Relaxed surfaces of B4Pt19Ag6Au5 (Cm)

Miller indices refer to the conventional cell with roughly a = 4.9 Å, b = 8.4 Å, c = 24.9 Å, beta = 90.0°. A slab's termination, or an adsorbate's site, needn't be the most stable one. Unless it was free, the lattice is the bulk crystal's, which may come from another functional.

A (001) slab (6 Ag, 5 Au, 4 B and 19 Pt atoms), relaxed in RPBE with the first 15 atoms held:
34
Lattice="4.945 0 0 -2.472 4.2828 0 0 0 37.2031" pbc="T T F"
Au 2.536 1.538 5.9
Au 0.064 2.965 5.9
Pt 0.068 0.118 6.062
Ag 3.316 0.033 8.417
Au 0.842 1.458 8.442
Ag -1.629 2.888 8.417
Pt 1.659 0.027 10.828
Pt -0.806 1.45 10.828
Pt 1.658 2.872 10.827
Ag 0.013 0.022 13.233
Ag 2.489 1.451 13.23
Ag 0.013 2.881 13.23
Pt 3.316 0.021 15.63
Pt 0.833 1.443 15.628
Pt -1.64 2.882 15.63
Pt 1.663 0.021 18.034
Pt -0.813 1.45 18.034
Pt 1.66 2.876 18.034
B 2.486 1.45 19.463
B 0.013 2.878 19.463
Pt 1.657 0.027 20.901
Pt -0.805 1.448 20.901
Pt 1.669 2.89 20.898
Pt 0.812 1.407 23.372
Pt 3.288 2.839 23.373
Pt 0.816 4.267 23.373
B 2.459 1.416 24.809
B -0.003 2.838 24.809
Pt 0.815 1.411 26.246
Pt 3.286 2.833 26.242
Pt 0.811 4.262 26.242
Au 4.091 1.36 28.726
Au -0.867 4.223 28.726
Ag 1.617 2.8 28.815

A (001) slab with C added as an adsorbate (18 Ag, 15 Au, 12 B, 1 C and 57 Pt atoms), relaxed in RPBE with the first 57 atoms held:
103
Lattice="-7.4171 4.2828 0 -0.001 -8.5656 0 0 0 37.2031" pbc="T T F"
Ag -3.337 -5.779 5.88
Ag -5.809 -1.496 5.88
Ag -0.864 -1.496 5.88
Au -0.862 -7.218 5.973
Au -5.821 -4.355 5.973
Au -0.876 -4.355 5.973
Au -3.334 -2.935 5.973
Au -3.348 -0.072 5.973
Au -5.806 1.348 5.973
Pt -6.613 -2.889 8.449
Pt -1.668 -2.889 8.449
Pt -4.14 1.394 8.449
Pt -1.67 -5.751 8.454
Pt -4.146 -4.321 8.454
Pt -4.142 -1.468 8.454
Pt -6.618 -0.038 8.454
Pt -1.673 -0.038 8.454
Pt -6.614 2.815 8.454
B -0.012 -5.747 9.89
B -4.971 -2.883 9.89
B -0.026 -2.883 9.89
B -2.484 -1.464 9.89
B -2.498 1.4 9.89
B -4.956 2.819 9.89
Pt -1.67 -5.741 11.323
Pt -4.137 -4.316 11.323
Pt -6.619 -2.899 11.322
Pt -1.674 -2.899 11.322
Pt -4.142 -1.458 11.323
Pt -6.609 -0.033 11.323
Pt -1.664 -0.033 11.323
Pt -4.146 1.384 11.322
Pt -6.614 2.825 11.323
Pt -0.809 -7.127 13.799
Pt -3.281 -5.681 13.803
Pt -5.768 -4.263 13.799
Pt -0.823 -4.263 13.799
Pt -3.281 -2.844 13.799
Pt -5.753 -1.398 13.803
Pt -0.808 -1.398 13.803
Pt -3.295 0.02 13.799
Pt -5.753 1.439 13.799
B -2.465 -7.124 15.236
B -4.938 -5.696 15.236
B -4.937 -2.842 15.236
B -7.41 -1.414 15.236
B -2.465 -1.414 15.236
B -7.409 1.441 15.236
Pt -0.821 -7.124 16.667
Pt -3.293 -5.704 16.669
Pt -5.76 -4.272 16.667
Pt -0.815 -4.272 16.667
Pt -3.293 -2.842 16.667
Pt -5.765 -1.421 16.669
Pt -0.82 -1.421 16.669
Pt -3.287 0.011 16.667
Pt -5.765 1.441 16.667
Pt -1.645 -5.693 19.078
Pt -4.109 -4.271 19.078
Pt -6.59 -2.849 19.081
Pt -1.643 -2.846 19.083
Pt -4.115 -1.41 19.079
Pt -6.581 0.014 19.079
Pt -1.635 0.012 19.08
Pt -4.116 1.436 19.08
Pt -6.589 2.873 19.08
Ag -2.463 -7.124 21.48
Ag -4.938 -5.695 21.48
Ag -7.411 -4.271 21.48
Ag -2.466 -4.27 21.476
Ag -4.934 -2.84 21.477
Ag -7.41 -1.411 21.477
Ag -2.464 -1.41 21.484
Ag -4.936 0.015 21.476
Ag -7.407 1.444 21.484
Pt -0.815 -7.121 23.883
Pt -3.291 -5.699 23.889
Pt -5.76 -4.265 23.883
Pt -0.816 -4.268 23.884
Pt -3.289 -2.84 23.884
Pt -5.761 -1.414 23.886
Pt -0.817 -1.416 23.899
Pt -3.287 0.016 23.892
Pt -5.76 1.444 23.892
Ag -1.627 -5.679 26.3
Ag -4.105 -4.248 26.3
Au -6.578 -2.827 26.27
Au -1.627 -2.818 26.284
Ag -4.094 -1.404 26.313
Ag -6.586 0.035 26.313
Ag -1.628 0.027 26.336
Au -4.105 1.455 26.27
Ag -6.58 2.886 26.336
Pt -4.893 0.091 28.64
Pt -2.393 -4.144 28.651
Au -2.435 -6.997 28.818
Au -4.843 -5.607 28.818
Pt -7.296 -4.072 28.753
Au -4.888 -2.749 28.856
Au -7.354 -1.325 28.856
Au -2.571 -1.317 29.061
Au -7.272 1.398 29.061
C -0.666 -1.154 29.705

A (001) slab with C added as an adsorbate (18 Ag, 15 Au, 12 B, 1 C and 57 Pt atoms), relaxed in RPBE with the first 57 atoms held:
103
Lattice="-7.4171 4.2828 0 -0.001 -8.5656 0 0 0 37.2031" pbc="T T F"
Ag -3.337 -5.779 5.88
Ag -5.809 -1.496 5.88
Ag -0.864 -1.496 5.88
Au -0.862 -7.218 5.973
Au -5.821 -4.355 5.973
Au -0.876 -4.355 5.973
Au -3.334 -2.935 5.973
Au -3.348 -0.072 5.973
Au -5.806 1.348 5.973
Pt -6.613 -2.889 8.449
Pt -1.668 -2.889 8.449
Pt -4.14 1.394 8.449
Pt -1.67 -5.751 8.454
Pt -4.146 -4.321 8.454
Pt -4.142 -1.468 8.454
Pt -6.618 -0.038 8.454
Pt -1.673 -0.038 8.454
Pt -6.614 2.815 8.454
B -0.012 -5.747 9.89
B -4.971 -2.883 9.89
B -0.026 -2.883 9.89
B -2.484 -1.464 9.89
B -2.498 1.4 9.89
B -4.956 2.819 9.89
Pt -1.67 -5.741 11.323
Pt -4.137 -4.316 11.323
Pt -6.619 -2.899 11.322
Pt -1.674 -2.899 11.322
Pt -4.142 -1.458 11.323
Pt -6.609 -0.033 11.323
Pt -1.664 -0.033 11.323
Pt -4.146 1.384 11.322
Pt -6.614 2.825 11.323
Pt -0.809 -7.127 13.799
Pt -3.281 -5.681 13.803
Pt -5.768 -4.263 13.799
Pt -0.823 -4.263 13.799
Pt -3.281 -2.844 13.799
Pt -5.753 -1.398 13.803
Pt -0.808 -1.398 13.803
Pt -3.295 0.02 13.799
Pt -5.753 1.439 13.799
B -2.465 -7.124 15.236
B -4.938 -5.696 15.236
B -4.937 -2.842 15.236
B -7.41 -1.414 15.236
B -2.465 -1.414 15.236
B -7.409 1.441 15.236
Pt -0.821 -7.124 16.667
Pt -3.293 -5.704 16.669
Pt -5.76 -4.272 16.667
Pt -0.815 -4.272 16.667
Pt -3.293 -2.842 16.667
Pt -5.765 -1.421 16.669
Pt -0.82 -1.421 16.669
Pt -3.287 0.011 16.667
Pt -5.765 1.441 16.667
Pt -1.647 -5.695 19.08
Pt -4.11 -4.271 19.079
Pt -6.592 -2.849 19.082
Pt -1.646 -2.847 19.082
Pt -4.117 -1.411 19.079
Pt -6.583 0.012 19.078
Pt -1.637 0.013 19.079
Pt -4.116 1.436 19.081
Pt -6.591 2.874 19.079
Ag -2.468 -7.126 21.483
Ag -4.94 -5.696 21.477
Ag -7.416 -4.271 21.477
Ag -2.469 -4.272 21.48
Ag -4.938 -2.841 21.477
Ag -7.414 -1.412 21.482
Ag -2.469 -1.412 21.483
Ag -4.941 0.011 21.473
Ag -7.412 1.44 21.479
Pt -0.823 -7.124 23.886
Pt -3.295 -5.702 23.896
Pt -5.764 -4.268 23.873
Pt -0.823 -4.27 23.891
Pt -3.292 -2.841 23.887
Pt -5.764 -1.417 23.891
Pt -0.824 -1.42 23.889
Pt -3.296 0.015 23.895
Pt -5.762 1.439 23.88
Ag -1.631 -5.693 26.335
Ag -4.112 -4.25 26.305
Au -6.582 -2.829 26.261
Au -1.632 -2.816 26.279
Ag -4.096 -1.399 26.331
Ag -6.57 0.033 26.292
Ag -1.633 0.025 26.33
Au -4.092 1.459 26.292
Ag -6.572 2.886 26.29
Pt -2.424 -4.137 28.649
Pt -7.212 -4.124 28.71
Pt -4.843 0.146 28.668
Au -7.325 -1.251 28.832
Au -7.331 1.536 28.809
Au -4.871 -5.573 28.864
Au -4.866 -2.709 28.883
Au -2.47 -6.847 29.096
Au -2.469 -1.423 29.052
C -1.36 0.139 29.676

A (001) slab with C added as an adsorbate (18 Ag, 15 Au, 12 B, 1 C and 57 Pt atoms), relaxed in RPBE with the first 57 atoms held:
103
Lattice="-7.4171 4.2828 0 -0.001 -8.5656 0 0 0 37.2031" pbc="T T F"
Ag -3.337 -5.779 5.88
Ag -5.809 -1.496 5.88
Ag -0.864 -1.496 5.88
Au -0.862 -7.218 5.973
Au -5.821 -4.355 5.973
Au -0.876 -4.355 5.973
Au -3.334 -2.935 5.973
Au -3.348 -0.072 5.973
Au -5.806 1.348 5.973
Pt -6.613 -2.889 8.449
Pt -1.668 -2.889 8.449
Pt -4.14 1.394 8.449
Pt -1.67 -5.751 8.454
Pt -4.146 -4.321 8.454
Pt -4.142 -1.468 8.454
Pt -6.618 -0.038 8.454
Pt -1.673 -0.038 8.454
Pt -6.614 2.815 8.454
B -0.012 -5.747 9.89
B -4.971 -2.883 9.89
B -0.026 -2.883 9.89
B -2.484 -1.464 9.89
B -2.498 1.4 9.89
B -4.956 2.819 9.89
Pt -1.67 -5.741 11.323
Pt -4.137 -4.316 11.323
Pt -6.619 -2.899 11.322
Pt -1.674 -2.899 11.322
Pt -4.142 -1.458 11.323
Pt -6.609 -0.033 11.323
Pt -1.664 -0.033 11.323
Pt -4.146 1.384 11.322
Pt -6.614 2.825 11.323
Pt -0.809 -7.127 13.799
Pt -3.281 -5.681 13.803
Pt -5.768 -4.263 13.799
Pt -0.823 -4.263 13.799
Pt -3.281 -2.844 13.799
Pt -5.753 -1.398 13.803
Pt -0.808 -1.398 13.803
Pt -3.295 0.02 13.799
Pt -5.753 1.439 13.799
B -2.465 -7.124 15.236
B -4.938 -5.696 15.236
B -4.937 -2.842 15.236
B -7.41 -1.414 15.236
B -2.465 -1.414 15.236
B -7.409 1.441 15.236
Pt -0.821 -7.124 16.667
Pt -3.293 -5.704 16.669
Pt -5.76 -4.272 16.667
Pt -0.815 -4.272 16.667
Pt -3.293 -2.842 16.667
Pt -5.765 -1.421 16.669
Pt -0.82 -1.421 16.669
Pt -3.287 0.011 16.667
Pt -5.765 1.441 16.667
Pt -1.647 -5.695 19.078
Pt -4.109 -4.273 19.078
Pt -6.591 -2.851 19.08
Pt -1.645 -2.849 19.08
Pt -4.117 -1.412 19.081
Pt -6.582 0.011 19.081
Pt -1.638 0.009 19.081
Pt -4.118 1.433 19.083
Pt -6.591 2.869 19.081
Ag -2.465 -7.129 21.48
Ag -4.942 -5.698 21.48
Ag -7.413 -4.275 21.478
Ag -2.468 -4.274 21.47
Ag -4.941 -2.845 21.477
Ag -7.411 -1.419 21.477
Ag -2.465 -1.415 21.484
Ag -4.94 0.009 21.485
Ag -7.41 1.441 21.484
Pt -0.818 -7.136 23.895
Pt -3.293 -5.703 23.876
Pt -5.771 -4.276 23.895
Pt -0.813 -4.279 23.867
Pt -3.3 -2.843 23.867
Pt -5.766 -1.421 23.897
Pt -0.816 -1.413 23.91
Pt -3.285 0.01 23.893
Pt -5.766 1.443 23.893
Au -1.642 -2.844 26.227
Ag -1.623 -5.683 26.29
Ag -4.111 -4.246 26.29
Au -6.58 -2.832 26.284
Ag -4.092 -1.395 26.315
Ag -6.579 0.042 26.315
Au -4.094 1.474 26.256
Ag -1.638 0.01 26.384
Ag -6.589 2.869 26.384
Pt -4.818 0.219 28.643
Pt -2.4 -4.157 28.688
Pt -7.33 -4.13 28.709
Au -4.879 -2.663 28.833
Au -7.285 -1.274 28.833
Au -2.365 -6.935 28.862
Au -4.824 -5.516 28.862
Au -2.473 -1.08 29.201
Au -7.116 1.601 29.201
C -1.633 -2.828 29.706

A (001) slab with CH3 added as an adsorbate (18 Ag, 15 Au, 12 B, 1 C, 3 H and 57 Pt atoms), relaxed in RPBE with the first 57 atoms held:
106
Lattice="-7.4171 4.2828 0 -0.001 -8.5656 0 0 0 37.2031" pbc="T T F"
Ag -3.337 -5.779 5.88
Ag -5.809 -1.496 5.88
Ag -0.864 -1.496 5.88
Au -0.862 -7.218 5.973
Au -5.821 -4.355 5.973
Au -0.876 -4.355 5.973
Au -3.334 -2.935 5.973
Au -3.348 -0.072 5.973
Au -5.806 1.348 5.973
Pt -6.613 -2.889 8.449
Pt -1.668 -2.889 8.449
Pt -4.14 1.394 8.449
Pt -1.67 -5.751 8.454
Pt -4.146 -4.321 8.454
Pt -4.142 -1.468 8.454
Pt -6.618 -0.038 8.454
Pt -1.673 -0.038 8.454
Pt -6.614 2.815 8.454
B -0.012 -5.747 9.89
B -4.971 -2.883 9.89
B -0.026 -2.883 9.89
B -2.484 -1.464 9.89
B -2.498 1.4 9.89
B -4.956 2.819 9.89
Pt -1.67 -5.741 11.323
Pt -4.137 -4.316 11.323
Pt -6.619 -2.899 11.322
Pt -1.674 -2.899 11.322
Pt -4.142 -1.458 11.323
Pt -6.609 -0.033 11.323
Pt -1.664 -0.033 11.323
Pt -4.146 1.384 11.322
Pt -6.614 2.825 11.323
Pt -0.809 -7.127 13.799
Pt -3.281 -5.681 13.803
Pt -5.768 -4.263 13.799
Pt -0.823 -4.263 13.799
Pt -3.281 -2.844 13.799
Pt -5.753 -1.398 13.803
Pt -0.808 -1.398 13.803
Pt -3.295 0.02 13.799
Pt -5.753 1.439 13.799
B -2.465 -7.124 15.236
B -4.938 -5.696 15.236
B -4.937 -2.842 15.236
B -7.41 -1.414 15.236
B -2.465 -1.414 15.236
B -7.409 1.441 15.236
Pt -0.821 -7.124 16.667
Pt -3.293 -5.704 16.669
Pt -5.76 -4.272 16.667
Pt -0.815 -4.272 16.667
Pt -3.293 -2.842 16.667
Pt -5.765 -1.421 16.669
Pt -0.82 -1.421 16.669
Pt -3.287 0.011 16.667
Pt -5.765 1.441 16.667
Pt -1.648 -5.701 19.078
Pt -4.114 -4.277 19.078
Pt -6.593 -2.854 19.079
Pt -1.648 -2.854 19.08
Pt -4.12 -1.418 19.078
Pt -6.586 0.005 19.078
Pt -1.64 0.005 19.079
Pt -4.12 1.429 19.08
Pt -6.593 2.865 19.079
Ag -2.47 -7.136 21.476
Ag -4.945 -5.706 21.476
Ag -0.001 -5.707 21.477
Ag -7.417 -4.281 21.471
Ag -2.473 -4.283 21.474
Ag -4.942 -2.854 21.477
Ag -2.472 -1.425 21.477
Ag -4.945 0 21.471
Ag -7.415 1.429 21.477
Pt -0.825 -7.142 23.882
Pt -3.302 -5.718 23.888
Pt -5.773 -4.284 23.882
Pt -0.831 -4.281 23.885
Pt -3.292 -2.86 23.885
Pt -5.774 -1.435 23.884
Pt -0.83 -1.437 23.89
Pt -3.3 -0.001 23.878
Pt -5.769 1.424 23.878
Ag -1.65 -5.695 26.317
Ag -4.108 -4.276 26.317
Au -6.591 -2.851 26.263
Au -1.662 -2.879 26.314
Ag -4.113 -1.425 26.291
Ag -6.595 0.008 26.291
Ag -1.646 0.002 26.29
Au -4.115 1.438 26.263
Ag -6.593 2.858 26.29
Pt -7.365 -4.191 28.659
Pt -4.893 0.091 28.657
Au -2.428 -7.062 28.828
Au -4.902 -5.633 28.828
Au -4.906 -2.766 28.833
Au -7.361 -1.349 28.833
Au -2.423 -1.333 28.84
Au -7.36 1.518 28.84
Pt -2.411 -4.176 28.992
C -2.462 -4.264 31.081
H -1.948 -5.171 31.419
H -3.505 -4.273 31.419
H -1.948 -3.373 31.46

A (001) slab with CH3 added as an adsorbate (18 Ag, 15 Au, 12 B, 1 C, 3 H and 57 Pt atoms), relaxed in RPBE with the first 57 atoms held:
106
Lattice="-7.4171 4.2828 0 -0.001 -8.5656 0 0 0 37.2031" pbc="T T F"
Ag -3.337 -5.779 5.88
Ag -5.809 -1.496 5.88
Ag -0.864 -1.496 5.88
Au -0.862 -7.218 5.973
Au -5.821 -4.355 5.973
Au -0.876 -4.355 5.973
Au -3.334 -2.935 5.973
Au -3.348 -0.072 5.973
Au -5.806 1.348 5.973
Pt -6.613 -2.889 8.449
Pt -1.668 -2.889 8.449
Pt -4.14 1.394 8.449
Pt -1.67 -5.751 8.454
Pt -4.146 -4.321 8.454
Pt -4.142 -1.468 8.454
Pt -6.618 -0.038 8.454
Pt -1.673 -0.038 8.454
Pt -6.614 2.815 8.454
B -0.012 -5.747 9.89
B -4.971 -2.883 9.89
B -0.026 -2.883 9.89
B -2.484 -1.464 9.89
B -2.498 1.4 9.89
B -4.956 2.819 9.89
Pt -1.67 -5.741 11.323
Pt -4.137 -4.316 11.323
Pt -6.619 -2.899 11.322
Pt -1.674 -2.899 11.322
Pt -4.142 -1.458 11.323
Pt -6.609 -0.033 11.323
Pt -1.664 -0.033 11.323
Pt -4.146 1.384 11.322
Pt -6.614 2.825 11.323
Pt -0.809 -7.127 13.799
Pt -3.281 -5.681 13.803
Pt -5.768 -4.263 13.799
Pt -0.823 -4.263 13.799
Pt -3.281 -2.844 13.799
Pt -5.753 -1.398 13.803
Pt -0.808 -1.398 13.803
Pt -3.295 0.02 13.799
Pt -5.753 1.439 13.799
B -2.465 -7.124 15.236
B -4.938 -5.696 15.236
B -4.937 -2.842 15.236
B -7.41 -1.414 15.236
B -2.465 -1.414 15.236
B -7.409 1.441 15.236
Pt -0.821 -7.124 16.667
Pt -3.293 -5.704 16.669
Pt -5.76 -4.272 16.667
Pt -0.815 -4.272 16.667
Pt -3.293 -2.842 16.667
Pt -5.765 -1.421 16.669
Pt -0.82 -1.421 16.669
Pt -3.287 0.011 16.667
Pt -5.765 1.441 16.667
Pt -1.643 -5.688 19.079
Pt -4.107 -4.265 19.08
Pt -6.587 -2.842 19.083
Pt -1.643 -2.841 19.082
Pt -4.115 -1.405 19.08
Pt -6.579 0.018 19.08
Pt -1.634 0.019 19.079
Pt -4.114 1.441 19.081
Pt -6.586 2.878 19.08
Ag -2.46 -7.114 21.48
Ag -4.934 -5.685 21.48
Ag -7.409 -4.26 21.478
Ag -2.463 -4.262 21.477
Ag -4.932 -2.831 21.479
Ag -7.407 -1.402 21.482
Ag -2.462 -1.401 21.481
Ag -4.933 0.023 21.479
Ag -7.405 1.452 21.477
Pt -0.807 -7.107 23.897
Pt -3.286 -5.689 23.897
Pt -0.812 -4.253 23.882
Pt -5.758 -4.249 23.884
Pt -3.284 -2.825 23.882
Pt -5.756 -1.405 23.892
Pt -0.813 -1.403 23.889
Pt -3.283 0.03 23.894
Pt -5.755 1.459 23.882
Ag -1.627 -5.661 26.306
Ag -4.11 -4.226 26.313
Au -6.547 -2.797 26.308
Au -1.633 -2.806 26.261
Ag -4.102 -1.395 26.337
Ag -6.575 0.052 26.292
Ag -1.627 0.054 26.301
Au -4.103 1.474 26.275
Ag -6.573 2.91 26.299
Pt -7.377 -4.144 28.664
Pt -2.421 -4.13 28.655
Pt -4.892 0.154 28.656
Au -2.429 -6.995 28.845
Au -4.899 -5.574 28.828
Au -7.386 -1.28 28.829
Au -2.415 -1.286 28.828
Au -7.37 1.569 28.841
Au -4.922 -2.703 29.136
C -4.82 -2.684 31.276
H -5.69 -3.249 31.621
H -3.88 -3.163 31.562
H -4.859 -1.638 31.59

A (001) slab with CH3 added as an adsorbate (18 Ag, 15 Au, 12 B, 1 C, 3 H and 57 Pt atoms), relaxed in RPBE with the first 45 atoms held:
106
Lattice="-7.4171 4.2828 0 -0.001 -8.5656 0 0 0 37.2031" pbc="T T F"
Au -2.41 -7.028 5.9
Au -4.882 -5.601 5.9
Au -4.883 -2.745 5.9
Au -7.354 -1.318 5.9
Au -2.409 -1.318 5.9
Au -7.355 1.538 5.9
Pt -7.35 -4.165 6.062
Pt -2.405 -4.165 6.062
Pt -4.877 0.118 6.062
Ag -1.63 -5.677 8.417
Ag -4.102 -4.25 8.417
Au -6.576 -2.825 8.442
Au -1.631 -2.825 8.442
Ag -4.102 -1.394 8.417
Ag -6.574 0.033 8.417
Ag -1.629 0.033 8.417
Au -4.103 1.458 8.442
Ag -6.574 2.888 8.417
Pt -0.807 -7.115 10.828
Pt -3.288 -5.694 10.827
Pt -5.759 -4.256 10.828
Pt -0.814 -4.256 10.828
Pt -3.279 -2.832 10.828
Pt -5.76 -1.411 10.827
Pt -0.815 -1.411 10.827
Pt -3.286 0.027 10.828
Pt -5.751 1.45 10.828
Ag -2.457 -7.114 13.23
Ag -4.933 -5.685 13.23
Ag -7.405 -4.261 13.233
Ag -2.46 -4.261 13.233
Ag -4.929 -2.831 13.23
Ag -7.405 -1.402 13.23
Ag -2.46 -1.402 13.23
Ag -4.932 0.022 13.233
Ag -7.401 1.451 13.23
Pt -1.641 -5.683 15.63
Pt -4.102 -4.262 15.63
Pt -6.585 -2.84 15.628
Pt -1.64 -2.84 15.628
Pt -4.113 -1.4 15.63
Pt -6.574 0.021 15.63
Pt -1.629 0.021 15.63
Pt -4.112 1.443 15.628
Pt -6.585 2.882 15.63
Pt -0.818 -7.119 18.042
Pt -3.289 -5.697 18.04
Pt -5.759 -4.265 18.041
Pt -0.815 -4.264 18.041
Pt -3.291 -2.836 18.041
Pt -5.763 -1.414 18.045
Pt -0.816 -1.413 18.045
Pt -3.287 0.017 18.041
Pt -5.763 1.445 18.043
B -2.466 -7.123 19.473
B -4.939 -5.697 19.481
B -4.938 -2.84 19.474
B -7.41 -1.412 19.481
B -2.465 -1.413 19.481
B -7.412 1.442 19.474
Pt -0.815 -7.119 20.921
Pt -3.297 -5.694 20.92
Pt -5.763 -4.273 20.92
Pt -0.818 -4.274 20.921
Pt -3.284 -2.838 20.92
Pt -5.762 -1.411 20.923
Pt -0.82 -1.412 20.924
Pt -3.29 0.011 20.92
Pt -5.759 1.444 20.922
Pt -1.664 -5.673 23.386
Pt -4.131 -4.247 23.378
Pt -6.605 -2.82 23.387
Pt -1.657 -2.825 23.389
Pt -4.127 -1.389 23.384
Pt -6.605 0.027 23.383
Pt -1.656 0.037 23.378
Pt -4.13 1.457 23.389
Pt -6.595 2.892 23.383
B -0.016 -8.54 24.823
B -2.492 -4.27 24.841
B -4.942 -2.836 24.838
B 0 -2.828 24.836
B -4.956 0.039 24.832
B -2.481 -7.1 24.854
Pt -6.602 -2.84 26.246
Pt -4.12 -1.414 26.241
Pt -6.606 0.006 26.248
Pt -1.663 0.013 26.249
Pt -6.591 2.87 26.248
Pt -1.68 -5.699 26.305
Pt -4.13 -4.292 26.271
Pt -1.657 -2.855 26.256
Pt -4.122 1.459 26.285
Au -5.759 -4.339 28.7
Au -0.785 -4.324 28.717
Au -5.765 -1.476 28.73
Au -0.823 -1.473 28.741
Au -3.279 -0.066 28.692
Ag -0.801 -7.183 28.801
Ag -3.284 -2.895 28.791
Ag -5.75 1.394 28.786
Au -3.263 -5.755 29.061
C -3.257 -5.741 31.198
H -4.158 -5.218 31.532
H -2.355 -5.225 31.54
H -3.261 1.784 31.535

A (001) slab (18 Ag, 15 Au, 12 B and 57 Pt atoms), relaxed in RPBE with the first 57 atoms held:
102
Lattice="-7.4171 4.2828 0 -0.001 -8.5656 0 0 0 37.2031" pbc="T T F"
Ag -3.337 -5.779 5.88
Ag -5.809 -1.496 5.88
Ag -0.864 -1.496 5.88
Au -0.862 -7.218 5.973
Au -5.821 -4.355 5.973
Au -0.876 -4.355 5.973
Au -3.334 -2.935 5.973
Au -3.348 -0.072 5.973
Au -5.806 1.348 5.973
Pt -6.613 -2.889 8.449
Pt -1.668 -2.889 8.449
Pt -4.14 1.394 8.449
Pt -1.67 -5.751 8.454
Pt -4.146 -4.321 8.454
Pt -4.142 -1.468 8.454
Pt -6.618 -0.038 8.454
Pt -1.673 -0.038 8.454
Pt -6.614 2.815 8.454
B -0.012 -5.747 9.89
B -4.971 -2.883 9.89
B -0.026 -2.883 9.89
B -2.484 -1.464 9.89
B -2.498 1.4 9.89
B -4.956 2.819 9.89
Pt -1.67 -5.741 11.323
Pt -4.137 -4.316 11.323
Pt -6.619 -2.899 11.322
Pt -1.674 -2.899 11.322
Pt -4.142 -1.458 11.323
Pt -6.609 -0.033 11.323
Pt -1.664 -0.033 11.323
Pt -4.146 1.384 11.322
Pt -6.614 2.825 11.323
Pt -0.809 -7.127 13.799
Pt -3.281 -5.681 13.803
Pt -5.768 -4.263 13.799
Pt -0.823 -4.263 13.799
Pt -3.281 -2.844 13.799
Pt -5.753 -1.398 13.803
Pt -0.808 -1.398 13.803
Pt -3.295 0.02 13.799
Pt -5.753 1.439 13.799
B -2.465 -7.124 15.236
B -4.938 -5.696 15.236
B -4.937 -2.842 15.236
B -7.41 -1.414 15.236
B -2.465 -1.414 15.236
B -7.409 1.441 15.236
Pt -0.821 -7.124 16.667
Pt -3.293 -5.704 16.669
Pt -5.76 -4.272 16.667
Pt -0.815 -4.272 16.667
Pt -3.293 -2.842 16.667
Pt -5.765 -1.421 16.669
Pt -0.82 -1.421 16.669
Pt -3.287 0.011 16.667
Pt -5.765 1.441 16.667
Pt -1.644 -5.693 19.082
Pt -4.109 -4.27 19.082
Pt -6.588 -2.846 19.084
Pt -1.643 -2.846 19.083
Pt -4.116 -1.41 19.081
Pt -6.581 0.013 19.081
Pt -1.636 0.013 19.082
Pt -4.115 1.437 19.083
Pt -6.588 2.873 19.082
Ag -2.463 -7.122 21.484
Ag -4.937 -5.693 21.484
Ag -7.41 -4.269 21.481
Ag -2.465 -4.269 21.482
Ag -4.935 -2.84 21.484
Ag -7.41 -1.411 21.484
Ag -2.464 -1.411 21.484
Ag -4.937 0.014 21.481
Ag -7.407 1.443 21.484
Pt -0.814 -7.121 23.892
Pt -3.291 -5.699 23.899
Pt -5.761 -4.265 23.892
Pt -0.814 -4.265 23.892
Pt -3.287 -2.837 23.892
Pt -5.763 -1.416 23.899
Pt -0.818 -1.416 23.899
Pt -3.287 0.018 23.892
Pt -5.758 1.445 23.892
Ag -1.627 -5.676 26.313
Ag -4.102 -4.247 26.313
Au -6.574 -2.821 26.282
Au -1.629 -2.821 26.279
Ag -4.099 -1.393 26.316
Ag -6.574 0.036 26.316
Ag -1.629 0.036 26.316
Au -4.101 1.461 26.281
Ag -6.571 2.89 26.316
Pt -7.343 -4.153 28.689
Pt -2.398 -4.153 28.686
Pt -4.87 0.13 28.689
Au -2.405 -7.015 28.865
Au -4.873 -5.59 28.865
Au -4.877 -2.733 28.866
Au -7.346 -1.307 28.866
Au -2.401 -1.307 28.866
Au -7.349 1.55 28.866
